Relaxed crystal structures

CsSmGeSe4 (P212121), relaxed in HSEsol:
{"group": "P2_12_12_1", "cell": {"a": 6.735, "b": 7.031, "c": 18.292}, "sites": [["Cs", "4a", -0.0209, 0.0067, 0.0309], ["Sm", "4a", 0.2073, 0.5174, 0.7267], ["Ge", "4a", 0.2103, 0.0176, 0.3336], ["Se", "4a", 0.0554, 0.742, 0.8554], ["Se", "4a", 0.0623, 0.5147, 0.0896], ["Se", "4a", 0.096, 0.2569, 0.8476], ["Se", "4a", 0.1009, 0.0858, 0.2154]]}

Cs8Sm7GaGe8Se32 (P1), relaxed in HSEsol:
{"group": "P1", "cell": {"a": 9.748, "b": 19.509, "c": 9.748, "alpha": 103.4, "beta": 86.29, "gamma": 75.81}, "sites": [["Cs", "1a", 0.4707, 0.0309, 0.5225], ["Cs", "1a", 0.4754, 0.5251, 0.4971], ["Cs", "1a", 0.5088, 0.9632, 0.9948], ["Cs", "1a", 0.4981, 0.4677, 0.9879], ["Cs", "1a", 0.9704, 0.0329, 0.0224], ["Cs", "1a", 0.9394, 0.5359, 0.0344], ["Cs", "1a", 0.0095, 0.9698, 0.4945], ["Cs", "1a", 0.0167, 0.4701, 0.472], ["Ga", "1a", 0.4683, 0.687, -0.1205], ["Sm", "1a", 0.7827, 0.2278, 0.7263], ["Sm", "1a", 0.7161, 0.2727, 0.2941], ["Sm", "1a", 0.0165, 0.7814, 0.9982], ["Sm", "1a", 0.9876, 0.7297, 0.505], ["Sm", "1a", 0.2835, 0.2267, 0.226], ["Sm", "1a", 0.2157, 0.2726, 0.793], ["Sm", "1a", 0.5071, 0.7727, 0.4739], ["Ge", "1a", 0.9192, 0.3337, 0.0537], ["Ge", "1a", 0.2273, 0.8376, 0.787], ["Ge", "1a", 0.7697, 0.6651, 0.7404], ["Ge", "1a", 0.0462, 0.1663, 0.4308], ["Ge", "1a", 0.4166, 0.3347, 0.5556], ["Ge", "1a", 0.7325, 0.8378, 0.2863], ["Ge", "1a", 0.3023, 0.6673, 0.2408], ["Ge", "1a", 0.5462, 0.1651, 0.9302], ["Se", "1a", 0.2324, 0.8582, 0.0291], ["Se", "1a", 0.9036, 0.3562, 0.828], ["Se", "1a", 0.8202, 0.1446, 0.4172], ["Se", "1a", 0.0114, 0.6534, 0.7541], ["Se", "1a", 0.7265, 0.0895, 0.7564], ["Se", "1a", 0.6654, 0.5752, 0.7959], ["Se", "1a", 0.3327, 0.9077, 0.679], ["Se", "1a", 0.2405, 0.4114, 0.7333], ["Se", "1a", 0.4948, 0.8514, 0.2596], ["Se", "1a", 0.643, 0.3485, 0.6011], ["Se", "1a", 0.0918, 0.1525, 0.6577], ["Se", "1a", 0.759, 0.6551, 0.4983], ["Se", "1a", 0.8896, 0.2161, 0.0145], ["Se", "1a", 0.3478, 0.7117, 0.6747], ["Se", "1a", 0.6245, 0.7657, 0.9136], ["Se", "1a", 0.0034, 0.2848, 0.4002], ["Se", "1a", 0.7342, 0.8568, 0.5339], ["Se", "1a", 0.4039, 0.355, 0.327], ["Se", "1a", 0.3203, 0.1435, 0.9169], ["Se", "1a", 0.541, 0.6332, 0.2583], ["Se", "1a", 0.2258, 0.0892, 0.2577], ["Se", "1a", 0.1741, 0.5927, 0.3143], ["Se", "1a", 0.8283, 0.914, 0.1809], ["Se", "1a", 0.747, 0.4111, 0.2337], ["Se", "1a", 0.985, 0.8515, 0.7567], ["Se", "1a", 0.1455, 0.3476, 0.0997], ["Se", "1a", 0.5927, 0.1521, 0.1572], ["Se", "1a", 0.2734, 0.6568, 0.9948], ["Se", "1a", 0.3901, 0.2161, 0.5147], ["Se", "1a", 0.8955, 0.7211, 0.2076], ["Se", "1a", 0.2089, 0.7859, 0.3826], ["Se", "1a", 0.503, 0.2836, 0.8994]]}

Cs8Sm8TiGe7Se32 (P1), relaxed in HSEsol:
{"group": "P1", "cell": {"a": 9.738, "b": 19.499, "c": 9.732, "alpha": 103.68, "beta": 87.65, "gamma": 76.21}, "sites": [["Cs", "1a", 0.4707, 0.0309, 0.5225], ["Cs", "1a", 0.4938, 0.531, 0.5151], ["Cs", "1a", 0.5067, 0.9693, 1.0002], ["Cs", "1a", 0.5162, 0.4699, 0.9786], ["Cs", "1a", 0.9682, 0.031, 0.0229], ["Cs", "1a", 0.9986, 0.5325, 0.0088], ["Cs", "1a", 0.0085, 0.9694, 0.499], ["Cs", "1a", 0.0201, 0.4693, 0.4745], ["Sm", "1a", 0.479, 0.7272, 0.0035], ["Sm", "1a", 0.7946, 0.2263, 0.7293], ["Sm", "1a", 0.723, 0.2738, 0.2966], ["Sm", "1a", -0.002, 0.7739, 0.9839], ["Sm", "1a", 0.9787, 0.7269, 0.5032], ["Sm", "1a", 0.2902, 0.228, 0.2249], ["Sm", "1a", 0.229, 0.273, 0.7929], ["Sm", "1a", 0.4982, 0.7737, 0.4841], ["Ti", "1a", 0.9274, 0.3349, 0.0558], ["Ge", "1a", 0.2347, 0.834, 0.7829], ["Ge", "1a", 0.7777, 0.6667, 0.74], ["Ge", "1a", 0.0534, 0.1672, 0.431], ["Ge", "1a", 0.4303, 0.3336, 0.5556], ["Ge", "1a", 0.7345, 0.834, 0.2829], ["Ge", "1a", 0.278, 0.667, 0.2401], ["Ge", "1a", 0.5547, 0.166, 0.9303], ["Se", "1a", 0.2265, 0.8558, 0.0311], ["Se", "1a", 0.9161, 0.3552, 0.8267], ["Se", "1a", 0.8271, 0.1452, 0.4181], ["Se", "1a", 0.026, 0.6451, 0.7322], ["Se", "1a", 0.729, 0.0894, 0.7562], ["Se", "1a", 0.6786, 0.5902, 0.8382], ["Se", "1a", 0.3318, 0.9106, 0.6833], ["Se", "1a", 0.2575, 0.4106, 0.7316], ["Se", "1a", 0.4936, 0.8479, 0.2491], ["Se", "1a", 0.6576, 0.3475, 0.604], ["Se", "1a", 0.1022, 0.1528, 0.658], ["Se", "1a", 0.744, 0.6528, 0.4991], ["Se", "1a", 0.9026, 0.2155, 0.0189], ["Se", "1a", 0.3822, 0.716, 0.7038], ["Se", "1a", 0.6985, 0.7849, 0.8869], ["Se", "1a", 0.0141, 0.2851, 0.3994], ["Se", "1a", 0.7267, 0.8556, 0.5311], ["Se", "1a", 0.4142, 0.3562, 0.33], ["Se", "1a", 0.3281, 0.1445, 0.9164], ["Se", "1a", 0.526, 0.6452, 0.2322], ["Se", "1a", 0.2283, 0.0908, 0.2571], ["Se", "1a", 0.1783, 0.5902, 0.3365], ["Se", "1a", 0.8314, 0.9107, 0.1835], ["Se", "1a", 0.7539, 0.4117, 0.2347], ["Se", "1a", 0.9938, 0.8477, 0.7486], ["Se", "1a", 0.1595, 0.3482, 0.0975], ["Se", "1a", 0.5998, 0.1533, 0.1587], ["Se", "1a", 0.2442, 0.6533, 0.999], ["Se", "1a", 0.3995, 0.2156, 0.5143], ["Se", "1a", 0.882, 0.7159, 0.2036], ["Se", "1a", 0.1983, 0.7849, 0.3876], ["Se", "1a", 0.5179, 0.284, 0.8999]]}

Cs8Sm7Ge8SbSe32 (P1), relaxed in HSEsol:
{"group": "P1", "cell": {"a": 9.729, "b": 19.476, "c": 9.734, "alpha": 103.68, "beta": 87.41, "gamma": 76.22}, "sites": [["Cs", "1a", 0.4707, 0.0309, 0.5225], ["Cs", "1a", 0.4949, 0.5312, 0.5037], ["Cs", "1a", 0.5041, 0.9691, 1.004], ["Cs", "1a", 0.5136, 0.4699, 0.9779], ["Cs", "1a", 0.9671, 0.0325, 0.0236], ["Cs", "1a", 0.9869, 0.5321, 0.0123], ["Cs", "1a", 0.0087, 0.9695, 0.497], ["Cs", "1a", 0.0256, 0.4691, 0.4674], ["Sb", "1a", 0.4726, 0.7237, -0.0231], ["Sm", "1a", 0.7888, 0.2278, 0.7274], ["Sm", "1a", 0.723, 0.2743, 0.2939], ["Sm", "1a", -0.003, 0.7751, 0.9833], ["Sm", "1a", 0.9809, 0.7268, 0.5001], ["Sm", "1a", 0.2891, 0.2273, 0.2271], ["Sm", "1a", 0.2231, 0.2738, 0.7929], ["Sm", "1a", 0.5047, 0.7735, 0.4809], ["Ge", "1a", 0.9269, 0.3347, 0.0539], ["Ge", "1a", 0.2316, 0.8367, 0.7845], ["Ge", "1a", 0.7793, 0.6672, 0.7363], ["Ge", "1a", 0.0498, 0.1672, 0.4316], ["Ge", "1a", 0.4261, 0.335, 0.5547], ["Ge", "1a", 0.7328, 0.8353, 0.2813], ["Ge", "1a", 0.2865, 0.6675, 0.2398], ["Ge", "1a", 0.5503, 0.1666, 0.9309], ["Se", "1a", 0.226, 0.8564, 0.0308], ["Se", "1a", 0.9127, 0.3565, 0.8274], ["Se", "1a", 0.8229, 0.1456, 0.4178], ["Se", "1a", 0.0264, 0.6441, 0.7335], ["Se", "1a", 0.7269, 0.0903, 0.7576], ["Se", "1a", 0.6674, 0.5934, 0.834], ["Se", "1a", 0.3343, 0.9102, 0.6825], ["Se", "1a", 0.252, 0.4114, 0.7305], ["Se", "1a", 0.4936, 0.8483, 0.2523], ["Se", "1a", 0.6532, 0.349, 0.6022], ["Se", "1a", 0.0974, 0.1531, 0.6585], ["Se", "1a", 0.7485, 0.651, 0.4951], ["Se", "1a", 0.8963, 0.2166, 0.0161], ["Se", "1a", 0.3788, 0.716, 0.7067], ["Se", "1a", 0.6951, 0.7851, 0.8818], ["Se", "1a", 0.0115, 0.2855, 0.4013], ["Se", "1a", 0.7312, 0.8556, 0.5298], ["Se", "1a", 0.4126, 0.3564, 0.3275], ["Se", "1a", 0.3236, 0.1449, 0.9175], ["Se", "1a", 0.5321, 0.6432, 0.2351], ["Se", "1a", 0.2255, 0.0904, 0.2581], ["Se", "1a", 0.1787, 0.5903, 0.3283], ["Se", "1a", 0.8321, 0.9118, 0.1816], ["Se", "1a", 0.7546, 0.4116, 0.2306], ["Se", "1a", 0.9924, 0.8482, 0.7474], ["Se", "1a", 0.1545, 0.3482, 0.1009], ["Se", "1a", 0.5977, 0.1533, 0.1585], ["Se", "1a", 0.2499, 0.6553, 0.9978], ["Se", "1a", 0.397, 0.2165, 0.5158], ["Se", "1a", 0.8855, 0.7172, 0.2029], ["Se", "1a", 0.2044, 0.7843, 0.3925], ["Se", "1a", 0.5114, 0.2849, 0.9006]]}

Cs8Sm7ScGe8Se32 (P1), relaxed in HSEsol:
{"group": "P1", "cell": {"a": 9.683, "b": 19.457, "c": 9.71, "alpha": 103.7, "beta": 87.47, "gamma": 76.26}, "sites": [["Cs", "1a", 0.4707, 0.0309, 0.5225], ["Cs", "1a", 0.4928, 0.5321, 0.5191], ["Cs", "1a", 0.5062, 0.97, 1.0012], ["Cs", "1a", 0.5113, 0.472, 0.9833], ["Cs", "1a", 0.9711, 0.0311, 0.0252], ["Cs", "1a", 0.9897, 0.5327, 0.0105], ["Cs", "1a", 0.0056, 0.9705, 0.5016], ["Cs", "1a", 0.0233, 0.4705, 0.4705], ["Sc", "1a", 0.4758, 0.7301, 0.0023], ["Sm", "1a", 0.7891, 0.2281, 0.7311], ["Sm", "1a", 0.7232, 0.2749, 0.2975], ["Sm", "1a", -0.0023, 0.7747, 0.987], ["Sm", "1a", 0.9784, 0.7265, 0.5063], ["Sm", "1a", 0.2893, 0.228, 0.2307], ["Sm", "1a", 0.2228, 0.2746, 0.7968], ["Sm", "1a", 0.4965, 0.7743, 0.4869], ["Ge", "1a", 0.9263, 0.3358, 0.0583], ["Ge", "1a", 0.2339, 0.835, 0.7873], ["Ge", "1a", 0.7701, 0.6683, 0.7447], ["Ge", "1a", 0.0503, 0.1674, 0.4348], ["Ge", "1a", 0.4265, 0.3356, 0.5582], ["Ge", "1a", 0.7337, 0.8321, 0.2815], ["Ge", "1a", 0.2819, 0.6704, 0.2401], ["Ge", "1a", 0.55, 0.1672, 0.9347], ["Se", "1a", 0.2336, 0.854, 0.0349], ["Se", "1a", 0.9121, 0.3573, 0.831], ["Se", "1a", 0.8223, 0.1459, 0.4212], ["Se", "1a", 0.0202, 0.645, 0.7379], ["Se", "1a", 0.7265, 0.0904, 0.7608], ["Se", "1a", 0.6591, 0.5989, 0.8524], ["Se", "1a", 0.3282, 0.9126, 0.6868], ["Se", "1a", 0.2516, 0.4124, 0.7335], ["Se", "1a", 0.4935, 0.8432, 0.2419], ["Se", "1a", 0.6542, 0.3497, 0.6066], ["Se", "1a", 0.0986, 0.1531, 0.662], ["Se", "1a", 0.741, 0.6526, 0.5016], ["Se", "1a", 0.898, 0.217, 0.0204], ["Se", "1a", 0.3848, 0.7173, 0.7134], ["Se", "1a", 0.6869, 0.7845, 0.8985], ["Se", "1a", 0.0122, 0.2861, 0.4064], ["Se", "1a", 0.7249, 0.8556, 0.5311], ["Se", "1a", 0.4126, 0.3573, 0.3309], ["Se", "1a", 0.3222, 0.1457, 0.9211], ["Se", "1a", 0.5306, 0.6512, 0.2234], ["Se", "1a", 0.2265, 0.0906, 0.2608], ["Se", "1a", 0.1834, 0.5912, 0.3331], ["Se", "1a", 0.8296, 0.9112, 0.1864], ["Se", "1a", 0.7528, 0.4126, 0.2351], ["Se", "1a", 0.9908, 0.8485, 0.7532], ["Se", "1a", 0.1547, 0.3495, 0.1053], ["Se", "1a", 0.5986, 0.1533, 0.1621], ["Se", "1a", 0.2557, 0.6594, 0.9981], ["Se", "1a", 0.3982, 0.2168, 0.5199], ["Se", "1a", 0.8882, 0.7149, 0.2066], ["Se", "1a", 0.1973, 0.7865, 0.3956], ["Se", "1a", 0.5119, 0.2859, 0.9058]]}

Cs8Sm7YGe8Se32 (P1), relaxed in HSEsol:
{"group": "P1", "cell": {"a": 9.721, "b": 19.478, "c": 9.727, "alpha": 103.79, "beta": 87.53, "gamma": 76.22}, "sites": [["Cs", "1a", 0.4707, 0.0309, 0.5225], ["Cs", "1a", 0.4965, 0.5313, 0.5116], ["Cs", "1a", 0.5075, 0.9695, 0.9994], ["Cs", "1a", 0.5191, 0.4699, 0.9748], ["Cs", "1a", 0.9706, 0.0311, 0.0235], ["Cs", "1a", 0.9961, 0.5316, 0.0092], ["Cs", "1a", 0.0074, 0.9697, 0.4994], ["Cs", "1a", 0.0224, 0.4696, 0.4713], ["Y", "1a", 0.4784, 0.7277, 0.0005], ["Sm", "1a", 0.7912, 0.2272, 0.728], ["Sm", "1a", 0.7252, 0.2738, 0.2941], ["Sm", "1a", -0.0011, 0.7739, 0.9834], ["Sm", "1a", 0.9796, 0.7268, 0.5028], ["Sm", "1a", 0.2912, 0.2271, 0.2279], ["Sm", "1a", 0.2251, 0.2737, 0.7939], ["Sm", "1a", 0.4988, 0.7737, 0.4831], ["Ge", "1a", 0.9287, 0.3344, 0.055], ["Ge", "1a", 0.235, 0.8342, 0.7828], ["Ge", "1a", 0.777, 0.6669, 0.7395], ["Ge", "1a", 0.0521, 0.1667, 0.4316], ["Ge", "1a", 0.4288, 0.3343, 0.555], ["Ge", "1a", 0.735, 0.8334, 0.2814], ["Ge", "1a", 0.2802, 0.6676, 0.2384], ["Ge", "1a", 0.552, 0.1666, 0.9316], ["Se", "1a", 0.2294, 0.8552, 0.0309], ["Se", "1a", 0.9146, 0.3561, 0.8283], ["Se", "1a", 0.8252, 0.145, 0.4177], ["Se", "1a", 0.0257, 0.6448, 0.732], ["Se", "1a", 0.7281, 0.0899, 0.758], ["Se", "1a", 0.6745, 0.5921, 0.8393], ["Se", "1a", 0.3315, 0.9111, 0.6833], ["Se", "1a", 0.2549, 0.411, 0.7308], ["Se", "1a", 0.4944, 0.8463, 0.2457], ["Se", "1a", 0.6561, 0.3482, 0.6029], ["Se", "1a", 0.1, 0.1527, 0.6588], ["Se", "1a", 0.7443, 0.6527, 0.498], ["Se", "1a", 0.8994, 0.2159, 0.0169], ["Se", "1a", 0.3836, 0.716, 0.7043], ["Se", "1a", 0.6963, 0.7847, 0.8889], ["Se", "1a", 0.014, 0.2851, 0.4024], ["Se", "1a", 0.727, 0.8557, 0.5301], ["Se", "1a", 0.4147, 0.356, 0.3282], ["Se", "1a", 0.3251, 0.1449, 0.9176], ["Se", "1a", 0.5286, 0.6465, 0.2275], ["Se", "1a", 0.2281, 0.0899, 0.2579], ["Se", "1a", 0.181, 0.5902, 0.3343], ["Se", "1a", 0.8316, 0.9108, 0.1831], ["Se", "1a", 0.7552, 0.4111, 0.2312], ["Se", "1a", 0.9934, 0.848, 0.7491], ["Se", "1a", 0.1562, 0.3482, 0.1025], ["Se", "1a", 0.5999, 0.1528, 0.1589], ["Se", "1a", 0.2481, 0.6544, 0.9971], ["Se", "1a", 0.3994, 0.2159, 0.5168], ["Se", "1a", 0.8848, 0.7154, 0.2029], ["Se", "1a", 0.1989, 0.7853, 0.3883], ["Se", "1a", 0.514, 0.285, 0.9022]]}

Cs8LaSm7Ge8Se32 (P1), relaxed in HSEsol:
{"group": "P1", "cell": {"a": 9.751, "b": 19.523, "c": 9.749, "alpha": 103.93, "beta": 87.62, "gamma": 76.08}, "sites": [["Cs", "1a", 0.4707, 0.0309, 0.5225], ["Cs", "1a", 0.4977, 0.5302, 0.5055], ["Cs", "1a", 0.5091, 0.9692, 0.9967], ["Cs", "1a", 0.5249, 0.4679, 0.9675], ["Cs", "1a", 0.9708, 0.0307, 0.0208], ["Cs", "1a", 0.9982, 0.5296, 0.0099], ["Cs", "1a", 0.0093, 0.9687, 0.4964], ["Cs", "1a", 0.0198, 0.4689, 0.4728], ["La", "1a", 0.4839, 0.7246, -0.0011], ["Sm", "1a", 0.7923, 0.2261, 0.7251], ["Sm", "1a", 0.7262, 0.2728, 0.2911], ["Sm", "1a", 0.0008, 0.7729, 0.9781], ["Sm", "1a", 0.9816, 0.727, 0.4971], ["Sm", "1a", 0.2923, 0.2262, 0.2253], ["Sm", "1a", 0.2263, 0.2728, 0.7913], ["Sm", "1a", 0.5013, 0.773, 0.4782], ["Ge", "1a", 0.9298, 0.3328, 0.0522], ["Ge", "1a", 0.2369, 0.8333, 0.7773], ["Ge", "1a", 0.7849, 0.6654, 0.7318], ["Ge", "1a", 0.0533, 0.166, 0.4285], ["Ge", "1a", 0.4296, 0.333, 0.5524], ["Ge", "1a", 0.7362, 0.8348, 0.2795], ["Ge", "1a", 0.2792, 0.6644, 0.2344], ["Ge", "1a", 0.5535, 0.166, 0.9286], ["Se", "1a", 0.2259, 0.856, 0.0257], ["Se", "1a", 0.9159, 0.3547, 0.8261], ["Se", "1a", 0.8273, 0.1441, 0.4146], ["Se", "1a", 0.0324, 0.6447, 0.724], ["Se", "1a", 0.7294, 0.0893, 0.7551], ["Se", "1a", 0.6909, 0.5854, 0.823], ["Se", "1a", 0.3349, 0.9095, 0.679], ["Se", "1a", 0.2565, 0.4097, 0.7287], ["Se", "1a", 0.4947, 0.85, 0.2489], ["Se", "1a", 0.6566, 0.3467, 0.5996], ["Se", "1a", 0.1008, 0.1523, 0.6555], ["Se", "1a", 0.7489, 0.6525, 0.4919], ["Se", "1a", 0.8994, 0.2148, 0.0134], ["Se", "1a", 0.3832, 0.7147, 0.6937], ["Se", "1a", 0.7053, 0.7845, 0.8776], ["Se", "1a", 0.0146, 0.284, 0.3983], ["Se", "1a", 0.7296, 0.8555, 0.5271], ["Se", "1a", 0.4157, 0.3547, 0.3262], ["Se", "1a", 0.3273, 0.1442, 0.9147], ["Se", "1a", 0.5272, 0.6413, 0.2323], ["Se", "1a", 0.2293, 0.0893, 0.2551], ["Se", "1a", 0.179, 0.5889, 0.3323], ["Se", "1a", 0.834, 0.9102, 0.1787], ["Se", "1a", 0.7562, 0.4096, 0.2279], ["Se", "1a", 0.9966, 0.8473, 0.7435], ["Se", "1a", 0.1565, 0.3467, 0.1001], ["Se", "1a", 0.6009, 0.1522, 0.1555], ["Se", "1a", 0.2423, 0.6497, 0.9939], ["Se", "1a", 0.3994, 0.215, 0.5136], ["Se", "1a", 0.8811, 0.7159, 0.1968], ["Se", "1a", 0.2013, 0.7838, 0.3782], ["Se", "1a", 0.5147, 0.284, 0.8985]]}

Cs8Sm8Ge7SiSe32 (P1), relaxed in HSEsol:
{"group": "P1", "cell": {"a": 9.714, "b": 19.488, "c": 9.734, "alpha": 103.88, "beta": 87.52, "gamma": 76.14}, "sites": [["Cs", "1a", 0.4707, 0.0309, 0.5225], ["Cs", "1a", 0.4998, 0.5303, 0.5047], ["Cs", "1a", 0.5072, 0.9691, 0.9982], ["Cs", "1a", 0.5209, 0.4691, 0.9709], ["Cs", "1a", 0.9699, 0.0318, 0.0219], ["Cs", "1a", 0.995, 0.5306, 0.0105], ["Cs", "1a", 0.0073, 0.9692, 0.4973], ["Cs", "1a", 0.0224, 0.469, 0.4703], ["Sm", "1a", 0.4801, 0.7266, -0.0011], ["Sm", "1a", 0.7901, 0.2272, 0.7289], ["Sm", "1a", 0.7255, 0.2735, 0.2936], ["Sm", "1a", -0.0005, 0.7732, 0.9796], ["Sm", "1a", 0.9803, 0.7268, 0.4993], ["Sm", "1a", 0.2894, 0.2267, 0.2276], ["Sm", "1a", 0.2235, 0.2729, 0.7945], ["Sm", "1a", 0.4996, 0.7732, 0.4797], ["Si", "1a", 0.9276, 0.3328, 0.0536], ["Ge", "1a", 0.2353, 0.8337, 0.7792], ["Ge", "1a", 0.7799, 0.6661, 0.7347], ["Ge", "1a", 0.0514, 0.1663, 0.4323], ["Ge", "1a", 0.4274, 0.3337, 0.5548], ["Ge", "1a", 0.7353, 0.8338, 0.2793], ["Ge", "1a", 0.2798, 0.6662, 0.2348], ["Ge", "1a", 0.5518, 0.1663, 0.9315], ["Se", "1a", 0.2276, 0.8555, 0.0275], ["Se", "1a", 0.9119, 0.3555, 0.8363], ["Se", "1a", 0.8243, 0.1448, 0.4179], ["Se", "1a", 0.0286, 0.6444, 0.7269], ["Se", "1a", 0.7285, 0.0899, 0.7577], ["Se", "1a", 0.6804, 0.5893, 0.8311], ["Se", "1a", 0.3325, 0.9104, 0.6802], ["Se", "1a", 0.2529, 0.41, 0.7313], ["Se", "1a", 0.4939, 0.8476, 0.2455], ["Se", "1a", 0.655, 0.3479, 0.6023], ["Se", "1a", 0.0991, 0.152, 0.6591], ["Se", "1a", 0.746, 0.6522, 0.4937], ["Se", "1a", 0.9029, 0.2177, 0.0179], ["Se", "1a", 0.3829, 0.7151, 0.6986], ["Se", "1a", 0.6993, 0.7845, 0.8825], ["Se", "1a", 0.0133, 0.2848, 0.4048], ["Se", "1a", 0.7276, 0.8556, 0.5276], ["Se", "1a", 0.4134, 0.3556, 0.3283], ["Se", "1a", 0.3255, 0.144, 0.9174], ["Se", "1a", 0.5287, 0.6444, 0.2268], ["Se", "1a", 0.2275, 0.0896, 0.258], ["Se", "1a", 0.1809, 0.5895, 0.332], ["Se", "1a", 0.8323, 0.9105, 0.18], ["Se", "1a", 0.7605, 0.4081, 0.224], ["Se", "1a", 0.9939, 0.8478, 0.7456], ["Se", "1a", 0.1474, 0.3464, 0.1021], ["Se", "1a", 0.6, 0.1528, 0.1585], ["Se", "1a", 0.2456, 0.6521, 0.9939], ["Se", "1a", 0.3986, 0.2153, 0.5165], ["Se", "1a", 0.8833, 0.7154, 0.1989], ["Se", "1a", 0.1995, 0.7847, 0.3826], ["Se", "1a", 0.512, 0.2849, 0.9029]]}
